Relaxed structures from a DFT study of Cl at the coincidence interface of Ir(111) with two sheets of graphene

They can include metastable forms and reference structures, such as a clean host or a free molecule. Learned potentials proposed many of the starting structures, and made any amorphous part.

A periodic cell (C64ClIr77), relaxed in r2SCAN+rVV10 with the first 45 atoms held:
142
Lattice="9.4881 2.3477 0 -6.7772 7.0431 0 0 0 21.2201" pbc="T T T"
C 3.05 2.923 15.639
C 5.421 3.511 15.639
C 4.066 3.901 15.63
C 3.727 5.27 15.639
C 1.017 0.967 15.684
C 3.389 1.554 15.655
C 5.76 2.142 15.655
C 0.678 2.336 15.676
C -0.678 2.728 15.681
C 8.132 2.728 15.684
C 1.695 3.314 15.655
C -1.017 4.097 15.677
C 7.792 4.097 15.676
C -2.373 4.488 15.678
C 6.437 4.489 15.655
C 1.356 4.683 15.658
C 0 5.075 15.678
C 2.372 5.661 15.655
C -2.712 5.858 15.677
C 6.098 5.858 15.658
C -4.067 6.249 15.681
C 4.743 6.248 15.655
C -0.339 6.445 15.677
C -1.695 6.837 15.678
C 2.033 7.031 15.676
C 0.677 7.423 15.681
C -4.405 7.619 15.676
C 4.404 7.618 15.676
C 3.049 8.009 15.684
C -2.033 8.207 15.658
C 0.338 8.793 15.676
C 2.71 9.379 15.696
Ir -1.356 2.334 19.129
Ir 1.353 2.339 19.13
Ir 4.063 2.337 19.133
Ir 6.775 2.333 19.13
Ir -2.71 4.682 19.129
Ir 0 4.686 19.129
Ir 2.712 4.686 19.133
Ir 5.422 4.681 19.133
Ir -4.069 7.033 19.129
Ir -1.358 7.031 19.129
Ir 1.357 7.033 19.129
Ir 4.069 7.032 19.13
Ir 2.71 9.379 19.128
Ir -0.003 1.554 0.079
Ir 2.708 1.554 0.077
Ir 5.421 1.554 0.071
Ir -1.353 3.898 0.082
Ir 1.355 3.9 0.073
Ir 4.066 3.902 0.075
Ir 6.778 3.904 0.082
Ir -2.713 6.249 0.07
Ir 0 6.248 0.073
Ir -5.424 6.25 0.074
Ir 2.71 6.25 0.074
Ir 5.423 6.251 0.074
Ir 1.355 8.599 0.076
Ir 1.361 0.769 2.268
Ir -2.71 3.127 2.279
Ir 0.01 3.116 2.282
Ir 2.716 3.118 2.271
Ir 5.421 3.117 2.267
Ir 8.125 3.111 2.277
Ir -4.065 5.468 2.269
Ir -1.355 5.468 2.268
Ir 1.354 5.467 2.27
Ir 4.066 5.465 2.269
Ir -2.709 7.813 2.274
Ir -0.003 7.81 2.269
Ir 2.71 7.811 2.273
Ir -1.351 2.324 4.492
Ir 1.359 2.336 4.49
Ir 4.07 2.328 4.499
Ir 6.79 2.334 4.483
Ir -2.71 4.671 4.484
Ir 0 4.683 4.5
Ir 2.714 4.679 4.493
Ir 5.42 4.676 4.491
Ir -6.761 7.032 4.481
Ir -4.06 7.032 4.5
Ir -1.359 7.03 4.491
Ir 1.358 7.03 4.496
Ir 4.068 7.028 4.493
Ir 2.743 1.535 6.744
Ir 5.41 1.536 6.701
Ir 0.008 1.553 6.671
Ir -1.354 3.907 6.681
Ir 1.352 3.904 6.681
Ir 4.065 3.866 6.699
Ir 6.779 3.895 6.671
Ir 2.705 6.246 6.687
Ir 5.423 6.241 6.669
Ir -5.398 6.261 6.695
Ir -2.715 6.263 6.707
Ir -0.027 6.263 6.694
Ir 1.353 8.592 6.678
Ir 1.325 0.763 8.834
Ir -2.734 3.108 8.848
Ir 0.022 3.12 8.848
Ir 8.152 3.124 8.845
Ir 2.687 3.16 8.836
Ir 5.442 3.191 8.839
Ir -4.138 5.406 8.833
Ir -1.396 5.341 8.87
Ir 1.373 5.448 8.867
Ir 4.06 5.461 8.866
Ir 2.698 7.836 8.855
Ir 0.07 7.896 8.857
Cl -1.915 7.335 9.909
C -0.028 0.099 12.412
C -0.367 1.469 12.401
C -1.722 1.859 12.397
C 2.005 2.056 12.411
C 0.649 2.447 12.387
C 3.022 3.034 12.397
C -2.061 3.23 12.396
C 6.751 3.229 12.427
C -3.416 3.621 12.391
C 5.395 3.62 12.407
C 0.31 3.817 12.389
C -1.045 4.209 12.423
C 2.683 4.404 12.362
C 1.327 4.795 12.381
C -3.755 4.992 12.431
C 5.056 4.99 12.369
C -5.111 5.382 12.412
C 3.7 5.382 12.36
C 0.988 6.166 12.426
C -5.45 6.752 12.426
C 3.361 6.752 12.381
C 2.006 7.143 12.412
C 1.667 8.512 12.432
C 2.344 0.687 12.462
C 7.089 1.86 12.474
C 4.378 2.642 12.455
C -1.383 5.577 12.498
C -2.74 5.969 12.518
C -0.365 6.556 12.515
C 4.716 1.277 12.564
C -3.08 7.339 12.55
C -0.703 7.927 12.551

A periodic cell (C64ClIr77), relaxed in r2SCAN+rVV10 with the first 45 atoms held:
142
Lattice="9.4881 2.3477 0 -6.7772 7.0431 0 0 0 21.2201" pbc="T T T"
C 3.05 2.923 15.639
C 5.421 3.511 15.639
C 4.066 3.901 15.63
C 3.727 5.27 15.639
C 1.017 0.967 15.684
C 3.389 1.554 15.655
C 5.76 2.142 15.655
C 0.678 2.336 15.676
C -0.678 2.728 15.681
C 8.132 2.728 15.684
C 1.695 3.314 15.655
C -1.017 4.097 15.677
C 7.792 4.097 15.676
C -2.373 4.488 15.678
C 6.437 4.489 15.655
C 1.356 4.683 15.658
C 0 5.075 15.678
C 2.372 5.661 15.655
C -2.712 5.858 15.677
C 6.098 5.858 15.658
C -4.067 6.249 15.681
C 4.743 6.248 15.655
C -0.339 6.445 15.677
C -1.695 6.837 15.678
C 2.033 7.031 15.676
C 0.677 7.423 15.681
C -4.405 7.619 15.676
C 4.404 7.618 15.676
C 3.049 8.009 15.684
C -2.033 8.207 15.658
C 0.338 8.793 15.676
C 2.71 9.379 15.696
Ir -1.356 2.334 19.129
Ir 1.353 2.339 19.13
Ir 4.063 2.337 19.133
Ir 6.775 2.333 19.13
Ir -2.71 4.682 19.129
Ir 0 4.686 19.129
Ir 2.712 4.686 19.133
Ir 5.422 4.681 19.133
Ir -4.069 7.033 19.129
Ir -1.358 7.031 19.129
Ir 1.357 7.033 19.129
Ir 4.069 7.032 19.13
Ir 2.71 9.379 19.128
Ir -0.004 1.554 0.072
Ir 2.708 1.553 0.074
Ir 5.418 1.554 0.074
Ir -1.36 3.902 0.076
Ir 1.352 3.903 0.071
Ir 4.063 3.904 0.077
Ir 6.774 3.902 0.075
Ir -5.423 6.248 0.084
Ir -2.714 6.248 0.073
Ir -0.002 6.251 0.074
Ir 2.709 6.254 0.082
Ir 5.417 6.251 0.079
Ir 1.354 8.599 0.075
Ir 1.352 0.774 2.27
Ir -2.709 3.118 2.268
Ir -0.002 3.119 2.275
Ir 2.704 3.116 2.269
Ir 5.417 3.117 2.273
Ir 8.13 3.121 2.27
Ir -4.06 5.465 2.283
Ir -1.354 5.467 2.271
Ir 1.351 5.466 2.268
Ir 4.055 5.46 2.277
Ir -2.717 7.816 2.271
Ir -0.004 7.813 2.27
Ir 2.708 7.824 2.28
Ir -1.355 2.338 4.501
Ir 1.346 2.336 4.492
Ir 4.062 2.336 4.497
Ir 6.773 2.334 4.494
Ir -2.713 4.686 4.491
Ir -0.002 4.678 4.5
Ir 2.717 4.684 4.484
Ir 5.432 4.685 4.481
Ir -4.072 7.032 4.502
Ir -1.359 7.028 4.494
Ir 1.348 7.025 4.493
Ir 4.066 7.022 4.493
Ir 2.706 9.368 4.486
Ir -0.012 1.57 6.707
Ir 2.677 1.569 6.697
Ir 5.408 1.554 6.688
Ir -1.331 3.886 6.745
Ir 1.336 3.886 6.701
Ir 4.056 3.898 6.682
Ir 6.793 3.918 6.695
Ir -0.01 6.217 6.699
Ir 2.706 6.244 6.67
Ir -5.428 6.257 6.685
Ir -2.723 6.254 6.682
Ir 5.421 6.251 6.671
Ir 1.349 8.592 6.668
Ir -2.753 3.119 8.837
Ir 8.053 3.062 8.83
Ir -4.055 5.469 8.85
Ir -1.388 5.512 8.837
Ir 1.363 5.542 8.838
Ir 4.074 5.475 8.849
Ir 2.675 7.806 8.847
Ir 1.304 0.65 8.875
Ir 5.403 3.147 8.86
Ir 2.774 3.202 8.862
Ir -2.701 7.797 8.869
Ir -0.015 7.813 8.864
Cl 0.775 2.657 9.894
C 4.816 1.195 12.38
C 7.19 1.781 12.391
C 4.477 2.563 12.39
C -1.96 3.15 12.42
C 6.851 3.15 12.391
C -3.315 3.541 12.361
C 5.494 3.541 12.363
C 2.783 4.324 12.437
C -3.655 4.912 12.364
C 5.156 4.911 12.356
C -5.011 5.304 12.384
C 3.799 5.302 12.37
C -1.282 5.498 12.389
C -2.639 5.89 12.371
C 1.089 6.085 12.403
C -0.266 6.477 12.388
C -5.349 6.672 12.447
C 3.461 6.673 12.377
C 2.106 7.064 12.389
C -2.978 7.26 12.392
C -0.605 7.846 12.368
C 1.768 8.434 12.411
C 0.072 0.021 12.474
C 2.444 0.609 12.466
C -0.266 1.389 12.54
C -1.621 1.78 12.453
C 2.106 1.976 12.548
C 3.121 2.954 12.461
C -0.943 4.129 12.461
C 1.427 4.715 12.472
C 0.75 2.367 12.611
C 0.41 3.74 12.555

A periodic cell (C64ClIr78), relaxed in r2SCAN+rVV10 with the first 45 atoms held:
143
Lattice="9.4881 2.3477 0 -6.7772 7.0431 0 0 0 21.2201" pbc="T T T"
C 3.05 2.923 15.639
C 5.421 3.511 15.639
C 4.066 3.901 15.63
C 3.727 5.27 15.639
C 1.017 0.967 15.684
C 3.389 1.554 15.655
C 5.76 2.142 15.655
C 0.678 2.336 15.676
C -0.678 2.728 15.681
C 8.132 2.728 15.684
C 1.695 3.314 15.655
C -1.017 4.097 15.677
C 7.792 4.097 15.676
C -2.373 4.488 15.678
C 6.437 4.489 15.655
C 1.356 4.683 15.658
C 0 5.075 15.678
C 2.372 5.661 15.655
C -2.712 5.858 15.677
C 6.098 5.858 15.658
C -4.067 6.249 15.681
C 4.743 6.248 15.655
C -0.339 6.445 15.677
C -1.695 6.837 15.678
C 2.033 7.031 15.676
C 0.677 7.423 15.681
C -4.405 7.619 15.676
C 4.404 7.618 15.676
C 3.049 8.009 15.684
C -2.033 8.207 15.658
C 0.338 8.793 15.676
C 2.71 9.379 15.696
Ir -1.356 2.334 19.129
Ir 1.353 2.339 19.13
Ir 4.063 2.337 19.133
Ir 6.775 2.333 19.13
Ir -2.71 4.682 19.129
Ir 0 4.686 19.129
Ir 2.712 4.686 19.133
Ir 5.422 4.681 19.133
Ir -4.069 7.033 19.129
Ir -1.358 7.031 19.129
Ir 1.357 7.033 19.129
Ir 4.069 7.032 19.13
Ir 2.71 9.379 19.128
Ir -0.002 1.554 0.068
Ir 2.708 1.555 0.068
Ir 5.421 1.555 0.069
Ir -1.356 3.902 0.067
Ir 1.354 3.903 0.069
Ir 4.065 3.903 0.07
Ir 6.777 3.901 0.068
Ir -2.713 6.25 0.067
Ir -5.423 6.251 0.068
Ir -0.001 6.251 0.067
Ir 2.71 6.252 0.068
Ir 5.421 6.25 0.069
Ir 1.355 8.598 0.068
Ir 1.355 0.772 2.259
Ir -2.713 3.117 2.257
Ir 0.001 3.12 2.256
Ir 2.711 3.12 2.26
Ir 5.42 3.121 2.26
Ir 8.132 3.12 2.259
Ir -4.068 5.466 2.256
Ir -1.356 5.467 2.255
Ir 1.357 5.467 2.257
Ir 4.065 5.466 2.259
Ir -2.713 7.817 2.256
Ir -0.002 7.816 2.256
Ir 2.71 7.815 2.259
Ir -1.349 2.337 4.467
Ir 1.355 2.334 4.475
Ir 4.067 2.325 4.473
Ir 6.778 2.336 4.475
Ir -2.709 4.69 4.473
Ir -0.007 4.682 4.473
Ir 2.702 4.688 4.473
Ir 5.43 4.689 4.473
Ir -4.069 7.025 4.468
Ir -1.351 7.026 4.473
Ir 1.35 7.036 4.467
Ir 4.065 7.032 4.475
Ir 2.711 9.379 4.476
Ir 4.066 3.901 6.626
Ir 2.711 1.549 6.665
Ir 0.001 1.551 6.666
Ir 5.424 1.555 6.666
Ir -1.358 3.898 6.662
Ir 1.355 3.898 6.665
Ir 6.78 3.903 6.664
Ir -5.424 6.248 6.666
Ir 0.003 6.247 6.663
Ir 2.707 6.25 6.665
Ir 5.419 6.25 6.666
Ir -2.712 6.252 6.663
Ir 1.356 8.598 6.665
Ir 1.346 0.753 8.837
Ir -2.681 3.143 8.827
Ir -0.016 3.116 8.837
Ir 2.637 3.066 8.819
Ir 5.503 3.081 8.819
Ir 8.151 3.122 8.836
Ir -4.061 5.481 8.836
Ir -1.356 5.465 8.841
Ir 1.317 5.48 8.827
Ir 4.058 5.557 8.818
Ir -2.706 7.774 8.827
Ir 0.009 7.802 8.836
Ir 2.698 7.829 8.836
Cl 4.066 3.903 10.381
C 0.011 0.011 12.447
C -0.328 1.381 12.449
C -1.005 4.119 12.426
C -1.344 5.489 12.411
C -2.7 5.881 12.425
C -0.327 6.468 12.426
C -5.41 6.663 12.447
C 1.706 8.424 12.448
C 2.383 0.599 12.487
C 4.755 1.186 12.543
C -1.683 1.772 12.485
C 7.128 1.772 12.485
C 0.689 2.359 12.486
C -2.022 3.141 12.471
C -3.378 3.532 12.537
C 0.351 3.728 12.473
C 1.368 4.706 12.541
C -3.716 4.902 12.469
C -5.071 5.294 12.482
C 1.029 6.076 12.473
C 2.045 7.054 12.485
C -3.039 7.251 12.473
C -0.666 7.838 12.472
C 2.045 1.968 12.558
C 6.788 3.142 12.555
C 3.401 6.663 12.553
C 4.418 2.547 12.706
C 3.055 2.94 12.712
C 5.441 3.531 12.707
C 2.715 4.318 12.704
C 5.1 4.907 12.699
C 3.737 5.301 12.705

A periodic cell (C64ClIr78), relaxed in r2SCAN+rVV10 with the first 45 atoms held:
143
Lattice="9.4881 2.3477 0 -6.7772 7.0431 0 0 0 21.2201" pbc="T T T"
C 3.05 2.923 15.639
C 5.421 3.511 15.639
C 4.066 3.901 15.63
C 3.727 5.27 15.639
C 1.017 0.967 15.684
C 3.389 1.554 15.655
C 5.76 2.142 15.655
C 0.678 2.336 15.676
C -0.678 2.728 15.681
C 8.132 2.728 15.684
C 1.695 3.314 15.655
C -1.017 4.097 15.677
C 7.792 4.097 15.676
C -2.373 4.488 15.678
C 6.437 4.489 15.655
C 1.356 4.683 15.658
C 0 5.075 15.678
C 2.372 5.661 15.655
C -2.712 5.858 15.677
C 6.098 5.858 15.658
C -4.067 6.249 15.681
C 4.743 6.248 15.655
C -0.339 6.445 15.677
C -1.695 6.837 15.678
C 2.033 7.031 15.676
C 0.677 7.423 15.681
C -4.405 7.619 15.676
C 4.404 7.618 15.676
C 3.049 8.009 15.684
C -2.033 8.207 15.658
C 0.338 8.793 15.676
C 2.71 9.379 15.696
Ir -1.356 2.334 19.129
Ir 1.353 2.339 19.13
Ir 4.063 2.337 19.133
Ir 6.775 2.333 19.13
Ir -2.71 4.682 19.129
Ir 0 4.686 19.129
Ir 2.712 4.686 19.133
Ir 5.422 4.681 19.133
Ir -4.069 7.033 19.129
Ir -1.358 7.031 19.129
Ir 1.357 7.033 19.129
Ir 4.069 7.032 19.13
Ir 2.71 9.379 19.128
Ir -0.002 1.555 0.068
Ir 2.708 1.555 0.069
Ir 5.42 1.555 0.068
Ir -1.357 3.903 0.067
Ir 1.353 3.904 0.068
Ir 4.064 3.903 0.069
Ir 6.776 3.903 0.069
Ir -5.424 6.252 0.069
Ir -2.713 6.25 0.067
Ir -0.002 6.252 0.067
Ir 2.709 6.253 0.068
Ir 5.42 6.252 0.069
Ir 1.354 8.599 0.07
Ir 1.352 0.772 2.26
Ir -2.714 3.123 2.256
Ir -0.003 3.121 2.258
Ir 2.708 3.119 2.256
Ir 5.42 3.121 2.255
Ir 8.133 3.121 2.258
Ir -4.069 5.47 2.26
Ir -1.357 5.469 2.258
Ir 1.353 5.468 2.258
Ir 4.063 5.471 2.257
Ir -2.715 7.814 2.257
Ir 0 7.817 2.256
Ir 2.71 7.817 2.261
Ir -1.362 2.343 4.468
Ir 1.351 2.338 4.476
Ir 4.066 2.345 4.472
Ir 6.768 2.336 4.473
Ir -2.712 4.686 4.475
Ir -0.003 4.686 4.475
Ir 2.706 4.68 4.468
Ir 5.424 4.682 4.473
Ir -4.061 7.039 4.474
Ir -1.352 7.034 4.468
Ir 1.353 7.031 4.475
Ir 4.065 7.023 4.474
Ir 2.699 9.385 4.474
Ir -5.426 6.251 6.626
Ir -0.008 1.558 6.666
Ir 2.705 1.558 6.667
Ir 5.416 1.554 6.659
Ir -1.357 3.906 6.666
Ir 1.35 3.903 6.666
Ir 4.063 3.907 6.66
Ir 6.776 3.902 6.66
Ir -0.003 6.248 6.667
Ir 2.708 6.245 6.664
Ir -2.71 6.253 6.666
Ir 5.423 6.252 6.667
Ir 1.35 8.595 6.664
Ir 1.345 0.863 8.817
Ir -2.704 3.109 8.836
Ir -0.014 3.138 8.838
Ir 2.715 3.137 8.837
Ir 5.418 3.122 8.84
Ir 8.092 3.135 8.825
Ir -3.991 5.432 8.82
Ir 4.067 5.431 8.827
Ir -1.342 5.472 8.84
Ir 1.341 5.452 8.84
Ir -2.687 7.841 8.825
Ir -0.023 7.817 8.837
Ir 2.628 7.763 8.813
Cl -5.441 6.25 10.387
C 4.449 2.529 12.419
C 3.093 2.92 12.436
C -1.989 3.117 12.434
C 6.823 3.116 12.442
C 5.467 3.508 12.403
C 0.383 3.703 12.419
C -0.973 4.095 12.42
C 2.756 4.292 12.423
C 1.401 4.683 12.416
C -1.313 5.465 12.429
C 1.064 6.054 12.442
C -0.294 6.444 12.42
C -0.632 7.812 12.424
C -1.991 8.202 12.444
C -1.648 1.746 12.465
C 2.077 1.942 12.547
C 0.722 2.334 12.516
C -3.345 3.509 12.49
C 5.128 4.878 12.455
C 3.773 5.272 12.485
C -2.667 5.855 12.546
C 0.387 8.791 12.472
C -0.294 1.356 12.571
C -3.682 4.876 12.623
C 3.435 6.637 12.634
C 2.078 7.03 12.573
C -3.006 7.226 12.562
C 1.738 8.401 12.606
C -6.736 7.034 12.727
C -4.359 7.621 12.692
C -5.034 5.262 12.783
C -5.375 6.644 12.845

A periodic cell (C64ClIr78), relaxed in r2SCAN+rVV10 with the first 45 atoms held:
143
Lattice="9.4881 2.3477 0 -6.7772 7.0431 0 0 0 21.2201" pbc="T T T"
C 3.05 2.923 15.639
C 5.421 3.511 15.639
C 4.066 3.901 15.63
C 3.727 5.27 15.639
C 1.017 0.967 15.684
C 3.389 1.554 15.655
C 5.76 2.142 15.655
C 0.678 2.336 15.676
C -0.678 2.728 15.681
C 8.132 2.728 15.684
C 1.695 3.314 15.655
C -1.017 4.097 15.677
C 7.792 4.097 15.676
C -2.373 4.488 15.678
C 6.437 4.489 15.655
C 1.356 4.683 15.658
C 0 5.075 15.678
C 2.372 5.661 15.655
C -2.712 5.858 15.677
C 6.098 5.858 15.658
C -4.067 6.249 15.681
C 4.743 6.248 15.655
C -0.339 6.445 15.677
C -1.695 6.837 15.678
C 2.033 7.031 15.676
C 0.677 7.423 15.681
C -4.405 7.619 15.676
C 4.404 7.618 15.676
C 3.049 8.009 15.684
C -2.033 8.207 15.658
C 0.338 8.793 15.676
C 2.71 9.379 15.696
Ir -1.356 2.334 19.129
Ir 1.353 2.339 19.13
Ir 4.063 2.337 19.133
Ir 6.775 2.333 19.13
Ir -2.71 4.682 19.129
Ir 0 4.686 19.129
Ir 2.712 4.686 19.133
Ir 5.422 4.681 19.133
Ir -4.069 7.033 19.129
Ir -1.358 7.031 19.129
Ir 1.357 7.033 19.129
Ir 4.069 7.032 19.13
Ir 2.71 9.379 19.128
Ir 0.001 1.555 0.069
Ir 2.711 1.555 0.069
Ir 5.423 1.554 0.068
Ir -1.354 3.903 0.067
Ir 1.356 3.903 0.068
Ir 4.068 3.903 0.07
Ir 6.78 3.902 0.069
Ir -5.421 6.251 0.068
Ir -2.71 6.25 0.068
Ir 0.001 6.251 0.067
Ir 2.713 6.252 0.068
Ir 5.423 6.25 0.069
Ir 1.357 8.599 0.068
Ir 1.36 0.772 2.26
Ir -2.708 3.12 2.255
Ir 0.006 3.12 2.257
Ir 2.713 3.119 2.26
Ir 5.424 3.118 2.257
Ir 8.139 3.12 2.257
Ir -4.064 5.47 2.257
Ir -1.353 5.469 2.255
Ir 1.358 5.468 2.258
Ir 4.069 5.466 2.257
Ir -2.709 7.817 2.259
Ir 0.004 7.815 2.258
Ir 2.714 7.815 2.259
Ir -1.356 2.335 4.473
Ir 1.351 2.341 4.473
Ir 4.079 2.342 4.473
Ir 6.79 2.338 4.467
Ir -2.701 4.678 4.472
Ir 0 4.689 4.467
Ir 2.714 4.685 4.475
Ir 5.429 4.691 4.473
Ir -4.06 7.021 4.474
Ir -1.349 7.032 4.474
Ir 1.361 7.032 4.475
Ir 4.07 7.026 4.469
Ir 2.717 9.378 4.476
Ir 2.717 1.554 6.625
Ir 0.008 1.55 6.669
Ir 5.434 1.558 6.661
Ir -1.345 3.9 6.661
Ir 1.358 3.903 6.665
Ir 4.07 3.904 6.666
Ir 6.782 3.9 6.66
Ir -5.415 6.246 6.669
Ir -2.701 6.248 6.663
Ir 2.715 6.249 6.666
Ir 0.008 6.251 6.665
Ir 5.428 6.253 6.663
Ir 1.364 8.594 6.666
Ir 1.296 0.725 8.826
Ir -2.702 3.119 8.84
Ir -0.027 3.132 8.826
Ir 5.461 3.145 8.824
Ir 8.126 3.119 8.835
Ir 2.71 3.208 8.819
Ir -4.053 5.427 8.828
Ir -1.337 5.453 8.837
Ir 1.351 5.483 8.838
Ir 4.08 5.483 8.837
Ir -2.615 7.771 8.808
Ir 0.027 7.819 8.836
Ir 2.709 7.8 8.838
Cl 2.762 1.553 10.386
C 7.043 1.745 12.449
C -2.104 3.114 12.416
C 6.705 3.113 12.443
C -1.088 4.092 12.431
C 7.723 4.091 12.438
C 5.011 4.875 12.444
C -1.428 5.463 12.446
C 6.027 5.853 12.414
C 0.945 6.049 12.425
C -0.412 6.441 12.445
C 3.317 6.637 12.441
C 1.962 7.028 12.433
C 1.623 8.398 12.448
C -0.411 1.353 12.528
C 9.416 2.331 12.533
C 5.347 3.504 12.487
C 0.267 3.701 12.503
C 1.284 4.679 12.491
C -3.8 4.876 12.474
C 3.656 5.266 12.461
C -2.784 5.855 12.527
C 4.334 7.615 12.501
C -0.753 7.81 12.488
C 4.674 1.157 12.631
C 0.605 2.332 12.619
C 4.334 2.53 12.638
C 2.639 4.288 12.555
C -5.494 6.635 12.612
C 2.976 2.927 12.72
C -3.121 7.217 12.685
C 1.952 1.945 12.79
C -4.483 7.607 12.774

A periodic cell (C64Ir78), relaxed in r2SCAN+rVV10 with the first 45 atoms held:
142
Lattice="9.4881 2.3477 0 -6.7772 7.0431 0 0 0 21.2201" pbc="T T T"
C 3.05 2.923 15.639
C 5.421 3.511 15.639
C 4.066 3.901 15.63
C 3.727 5.27 15.639
C 1.017 0.967 15.684
C 3.389 1.554 15.655
C 5.76 2.142 15.655
C 0.678 2.336 15.676
C -0.678 2.728 15.681
C 8.132 2.728 15.684
C 1.695 3.314 15.655
C -1.017 4.097 15.677
C 7.792 4.097 15.676
C -2.373 4.488 15.678
C 6.437 4.489 15.655
C 1.356 4.683 15.658
C 0 5.075 15.678
C 2.372 5.661 15.655
C -2.712 5.858 15.677
C 6.098 5.858 15.658
C -4.067 6.249 15.681
C 4.743 6.248 15.655
C -0.339 6.445 15.677
C -1.695 6.837 15.678
C 2.033 7.031 15.676
C 0.677 7.423 15.681
C -4.405 7.619 15.676
C 4.404 7.618 15.676
C 3.049 8.009 15.684
C -2.033 8.207 15.658
C 0.338 8.793 15.676
C 2.71 9.379 15.696
Ir -1.356 2.334 19.129
Ir 1.353 2.339 19.13
Ir 4.063 2.337 19.133
Ir 6.775 2.333 19.13
Ir -2.71 4.682 19.129
Ir 0 4.686 19.129
Ir 2.712 4.686 19.133
Ir 5.422 4.681 19.133
Ir -4.069 7.033 19.129
Ir -1.358 7.031 19.129
Ir 1.357 7.033 19.129
Ir 4.069 7.032 19.13
Ir 2.71 9.379 19.128
Ir -0.001 1.553 0.081
Ir 2.709 1.553 0.081
Ir 5.421 1.553 0.08
Ir -1.356 3.901 0.079
Ir 1.354 3.902 0.08
Ir 4.065 3.901 0.081
Ir 6.777 3.901 0.081
Ir -5.423 6.25 0.081
Ir -2.713 6.249 0.079
Ir -0.001 6.25 0.08
Ir 5.421 6.249 0.08
Ir 2.71 6.25 0.081
Ir 1.355 8.597 0.081
Ir 1.355 0.77 2.282
Ir -2.712 3.118 2.281
Ir -0.001 3.118 2.281
Ir 2.71 3.118 2.281
Ir 5.421 3.118 2.281
Ir 8.132 3.118 2.282
Ir -4.067 5.465 2.281
Ir -1.356 5.465 2.281
Ir 1.355 5.466 2.281
Ir 4.066 5.466 2.281
Ir -2.712 7.813 2.281
Ir -0.001 7.813 2.281
Ir 2.71 7.813 2.282
Ir -1.356 2.333 4.508
Ir 1.355 2.333 4.508
Ir 4.066 2.333 4.507
Ir 6.776 2.333 4.508
Ir -2.712 4.681 4.508
Ir -0.001 4.681 4.508
Ir 2.71 4.681 4.507
Ir 5.421 4.681 4.507
Ir -4.067 7.028 4.508
Ir -1.356 7.028 4.508
Ir 1.355 7.028 4.508
Ir 4.066 7.028 4.508
Ir 2.71 9.376 4.508
Ir 2.711 1.55 6.708
Ir 0 1.55 6.708
Ir 5.421 1.55 6.709
Ir -1.356 3.897 6.709
Ir 1.356 3.897 6.708
Ir 4.066 3.897 6.708
Ir 6.776 3.898 6.708
Ir -5.422 6.244 6.708
Ir -2.711 6.245 6.709
Ir -0.001 6.245 6.709
Ir 2.71 6.244 6.708
Ir 5.421 6.244 6.709
Ir 1.354 8.593 6.708
Ir 1.355 0.765 8.876
Ir -2.71 3.117 8.88
Ir 0.003 3.115 8.879
Ir 2.711 3.114 8.88
Ir 5.422 3.118 8.88
Ir 8.133 3.118 8.876
Ir -4.069 5.461 8.879
Ir -1.356 5.463 8.881
Ir 1.353 5.464 8.88
Ir 4.063 5.463 8.88
Ir -2.712 7.81 8.88
Ir -0.003 7.814 8.878
Ir 2.707 7.811 8.876
C 2.36 0.596 12.346
C 4.734 1.183 12.32
C 7.107 1.769 12.349
C 2.022 1.965 12.338
C 0.666 2.356 12.346
C 4.395 2.552 12.314
C 3.039 2.943 12.312
C -2.043 3.138 12.328
C 6.768 3.138 12.341
C 5.412 3.53 12.315
C 0.328 3.726 12.326
C -1.027 4.117 12.325
C 7.784 4.116 12.348
C 2.701 4.314 12.313
C 1.345 4.704 12.319
C -3.738 4.901 12.326
C 5.073 4.9 12.314
C -5.094 5.292 12.346
C 3.717 5.292 12.313
C -1.366 5.487 12.314
C -2.722 5.879 12.325
C 6.089 5.878 12.32
C 1.007 6.075 12.328
C -0.348 6.465 12.326
C 3.379 6.662 12.339
C 2.024 7.053 12.348
C -3.061 7.248 12.326
C -0.687 7.834 12.329
C -0.349 1.378 12.364
C 9.478 2.357 12.375
C -5.433 6.662 12.363
C 1.685 8.422 12.365
